Relaxed structures: Pm-3m LuMg(100) on Pnma LaBO3(100)

6 cells of LuMg(100) on 2 of LaBO3(100), with [011] along [010]; the film is strained by +4.7% and −2.6% in the plane and −0.3% along its normal. The learned potential PET-MAD placed the film on the substrate, for up to three pairs of terminations. DFT then relaxed up to 6 Å on each side of the interface, with the rest of the substrate held and the rest of the film rigid, and the same atoms of each slab alone.

The strained slab of Pm-3m LuMg(100) alone (24 Lu and 24 Mg atoms), relaxed in r2SCAN+rVV10:
48
Lattice="5.1083 0 0 0 16.471 0 0 0 25.92" pbc="T T F"
Lu 1.018 1.657 6.539
Lu 3.572 4.402 6.539
Lu 1.018 7.147 6.539
Lu 3.572 9.892 6.539
Lu 1.018 12.637 6.539
Lu 3.572 15.382 6.539
Mg 3.572 1.656 8.317
Mg 1.018 4.401 8.317
Mg 3.572 7.146 8.317
Mg 1.018 9.892 8.317
Mg 3.572 12.637 8.317
Mg 1.018 15.382 8.317
Lu 1.018 1.656 10.137
Lu 3.572 4.401 10.137
Lu 1.018 7.146 10.137
Lu 3.572 9.891 10.137
Lu 1.018 12.636 10.137
Lu 3.572 15.382 10.137
Mg 3.571 1.655 11.996
Mg 1.017 4.4 11.996
Mg 3.571 7.145 11.996
Mg 1.017 9.891 11.996
Mg 3.571 12.636 11.996
Mg 1.017 15.381 11.996
Lu 1.017 1.655 13.845
Lu 3.571 4.4 13.845
Lu 1.017 7.145 13.845
Lu 3.571 9.891 13.845
Lu 1.017 12.636 13.845
Lu 3.571 15.381 13.845
Mg 3.572 1.657 15.65
Mg 1.018 4.402 15.65
Mg 3.572 7.147 15.65
Mg 1.018 9.892 15.65
Mg 3.572 12.637 15.65
Mg 1.018 15.383 15.65
Lu 1.019 1.656 17.493
Lu 3.573 4.401 17.493
Lu 1.019 7.146 17.493
Lu 3.573 9.891 17.493
Lu 1.019 12.636 17.493
Lu 3.573 15.382 17.493
Mg 3.572 1.653 19.379
Mg 1.018 4.398 19.379
Mg 3.572 7.143 19.379
Mg 1.018 9.888 19.379
Mg 3.572 12.633 19.379
Mg 1.018 15.379 19.379

The interface (28 B, 28 La, 24 Lu, 24 Mg and 84 O atoms), relaxed in r2SCAN+rVV10:
188
Lattice="5.1083 0 0 0 16.471 0 0 0 48" pbc="T T F"
O 1.281 0.693 7.023
B 1.278 2.047 6.995
O 1.281 8.929 7.023
B 1.278 10.283 6.995
O 0.103 2.777 7.112
O 2.453 2.778 7.121
O 0.103 11.012 7.112
O 2.453 11.013 7.121
La 3.827 0.894 7.828
La 3.827 9.13 7.828
La 1.278 4.703 7.987
La 1.278 12.938 7.987
O 2.645 6.813 8.722
O 5.024 6.809 8.725
O 2.645 15.048 8.722
O 5.024 15.045 8.725
O 3.832 4.757 8.793
B 3.833 6.138 8.786
O 3.832 12.993 8.793
B 3.833 14.374 8.786
B 1.276 2.144 9.823
B 1.276 10.379 9.823
O 0.087 1.466 9.851
O 2.465 1.466 9.855
O 0.087 9.701 9.851
O 2.465 9.701 9.855
O 1.278 3.523 9.953
O 1.278 11.758 9.953
La 1.278 7.559 10.662
La 1.278 15.795 10.662
La 3.831 3.436 10.832
La 3.831 11.671 10.832
O 3.833 7.643 11.632
O 3.833 15.879 11.632
O 2.646 5.583 11.695
O 5.015 5.58 11.695
B 3.831 6.281 11.718
O 2.646 13.818 11.695
O 5.015 13.816 11.695
B 3.831 14.516 11.718
B 1.277 1.966 12.703
O 0.091 2.663 12.726
O 2.463 2.663 12.726
B 1.277 10.202 12.703
O 0.091 10.899 12.726
O 2.463 10.899 12.726
O 1.277 0.598 12.788
O 1.277 8.834 12.788
La 1.277 4.814 13.627
La 1.277 13.05 13.627
La 3.831 0.696 13.706
La 3.831 8.932 13.706
O 3.831 4.716 14.545
O 3.831 12.952 14.545
B 3.831 6.084 14.63
O 2.645 6.781 14.607
O 5.018 6.781 14.607
B 3.831 14.32 14.63
O 2.645 15.016 14.607
O 5.018 15.016 14.607
O 0.091 1.454 15.629
O 2.463 1.454 15.629
B 1.277 2.151 15.606
O 0.091 9.69 15.629
O 2.463 9.69 15.629
B 1.277 10.387 15.606
O 1.277 3.519 15.691
O 1.277 11.755 15.691
La 1.277 7.539 16.53
La 1.277 15.775 16.53
La 3.831 3.421 16.609
La 3.831 11.657 16.609
O 3.831 7.637 17.448
O 3.831 15.873 17.448
O 2.645 5.572 17.51
O 5.018 5.572 17.51
B 3.831 6.269 17.533
O 2.645 13.808 17.51
O 5.018 13.808 17.51
B 3.831 14.505 17.533
B 1.277 1.966 18.509
O 0.091 2.663 18.532
O 2.463 2.663 18.532
B 1.277 10.202 18.509
O 0.091 10.899 18.532
O 2.463 10.899 18.532
O 1.277 0.598 18.594
O 1.277 8.834 18.594
La 1.277 4.814 19.433
La 1.277 13.05 19.433
La 3.831 0.696 19.512
La 3.831 8.932 19.512
O 3.831 4.716 20.351
B 3.831 6.084 20.436
O 2.645 6.781 20.413
O 5.018 6.781 20.413
O 3.831 12.952 20.351
B 3.831 14.32 20.436
O 2.645 15.016 20.413
O 5.018 15.016 20.413
O 0.103 1.446 21.448
B 1.294 2.136 21.423
O 0.085 9.698 21.449
O 2.457 9.699 21.441
B 1.268 10.391 21.425
O 2.473 1.434 21.455
O 1.295 3.502 21.492
O 1.272 11.759 21.51
La 1.304 7.532 22.342
La 3.87 3.423 22.416
La 3.807 11.666 22.422
La 1.257 15.772 22.355
O 5.089 5.535 23.241
O 3.907 7.619 23.207
B 3.922 6.249 23.32
O 4.952 13.797 23.337
O 3.795 15.873 23.278
O 2.725 5.57 23.353
O 2.579 13.825 23.363
B 3.771 14.503 23.377
B 1.334 10.245 24.344
O 1.251 0.625 24.428
B 1.254 1.997 24.364
O 0.077 2.688 24.381
O 2.458 2.673 24.359
O 1.37 8.881 24.367
O 0.114 10.898 24.362
O 2.487 10.972 24.386
La 3.93 8.889 25.243
La 3.777 0.727 25.284
La 1.444 4.856 25.288
La 1.125 13.037 25.288
O 0.1 6.869 25.773
O 4.803 15.018 26.148
B 4.154 6.117 26.185
O 2.902 6.721 26.247
O 2.428 15.113 26.182
O 4.297 4.761 26.345
O 3.521 13.008 26.262
B 3.582 14.377 26.274
Mg 0.977 15.658 27.566
Mg 3.059 12.051 27.982
Mg 2.336 7.297 28.076
Mg 4.888 4.026 28.151
Mg 2.547 1.899 28.344
Mg 0.314 9.937 28.318
Lu 0.097 1.43 30.025
Lu 2.792 9.787 30.133
Lu 0.358 12.654 30.06
Lu 2.803 15.352 30.146
Lu 2.471 4.493 30.165
Lu 0.033 7.12 30.193
Mg 2.667 1.664 31.88
Mg 0.199 9.902 31.926
Mg 0.029 4.302 31.958
Mg 2.648 7.131 32.024
Mg 2.801 12.59 31.953
Mg 0.197 15.314 32.001
Lu 0.147 1.621 33.775
Lu 2.702 4.367 33.775
Lu 0.147 7.112 33.775
Lu 2.702 9.857 33.775
Lu 0.147 12.602 33.775
Lu 2.702 15.347 33.775
Mg 2.702 1.621 35.624
Mg 0.147 4.367 35.624
Mg 2.702 7.112 35.624
Mg 0.147 9.857 35.624
Mg 2.702 12.602 35.624
Mg 0.147 15.347 35.624
Lu 0.145 1.624 37.446
Lu 2.699 4.369 37.446
Lu 0.145 7.114 37.446
Lu 2.699 9.859 37.446
Lu 0.145 12.604 37.446
Lu 2.699 15.35 37.446
Mg 2.704 1.627 39.261
Mg 0.15 4.372 39.261
Mg 2.704 7.117 39.261
Mg 0.15 9.863 39.261
Mg 2.704 12.608 39.261
Mg 0.15 15.353 39.261
Lu 0.151 1.625 41.081
Lu 2.705 4.371 41.081
Lu 0.151 7.116 41.081
Lu 2.705 9.861 41.081
Lu 0.151 12.606 41.081
Lu 2.705 15.351 41.081

The strained slab of Pm-3m LuMg(100) alone (24 Lu and 24 Mg atoms), relaxed in r2SCAN+rVV10:
48
Lattice="5.1083 0 0 0 16.471 0 0 0 25.92" pbc="T T F"
Mg 2.797 1.635 6.483
Mg 0.243 4.38 6.483
Mg 2.797 7.125 6.483
Mg 0.243 9.87 6.483
Mg 2.797 12.615 6.483
Mg 0.243 15.361 6.483
Lu 0.243 1.635 8.417
Lu 2.797 4.38 8.417
Lu 0.243 7.126 8.417
Lu 2.797 9.871 8.417
Lu 0.243 12.616 8.417
Lu 2.797 15.361 8.417
Mg 2.797 1.635 10.256
Mg 0.243 4.38 10.256
Mg 2.797 7.125 10.256
Mg 0.243 9.871 10.256
Mg 2.797 12.616 10.256
Mg 0.243 15.361 10.256
Lu 0.243 1.635 12.075
Lu 2.797 4.38 12.075
Lu 0.243 7.125 12.075
Lu 2.797 9.87 12.075
Lu 0.243 12.615 12.075
Lu 2.797 15.361 12.075
Mg 2.797 1.635 13.924
Mg 0.243 4.38 13.924
Mg 2.797 7.125 13.924
Mg 0.243 9.87 13.924
Mg 2.797 12.615 13.924
Mg 0.243 15.361 13.924
Lu 0.24 1.637 15.746
Lu 2.795 4.382 15.746
Lu 0.24 7.128 15.746
Lu 2.795 9.873 15.746
Lu 0.24 12.618 15.746
Lu 2.795 15.363 15.746
Mg 2.799 1.64 17.561
Mg 0.245 4.385 17.561
Mg 2.799 7.131 17.561
Mg 0.245 9.876 17.561
Mg 2.799 12.621 17.561
Mg 0.245 15.366 17.561
Lu 0.246 1.639 19.38
Lu 2.8 4.384 19.38
Lu 0.246 7.129 19.38
Lu 2.8 9.874 19.38
Lu 0.246 12.619 19.38
Lu 2.8 15.365 19.38
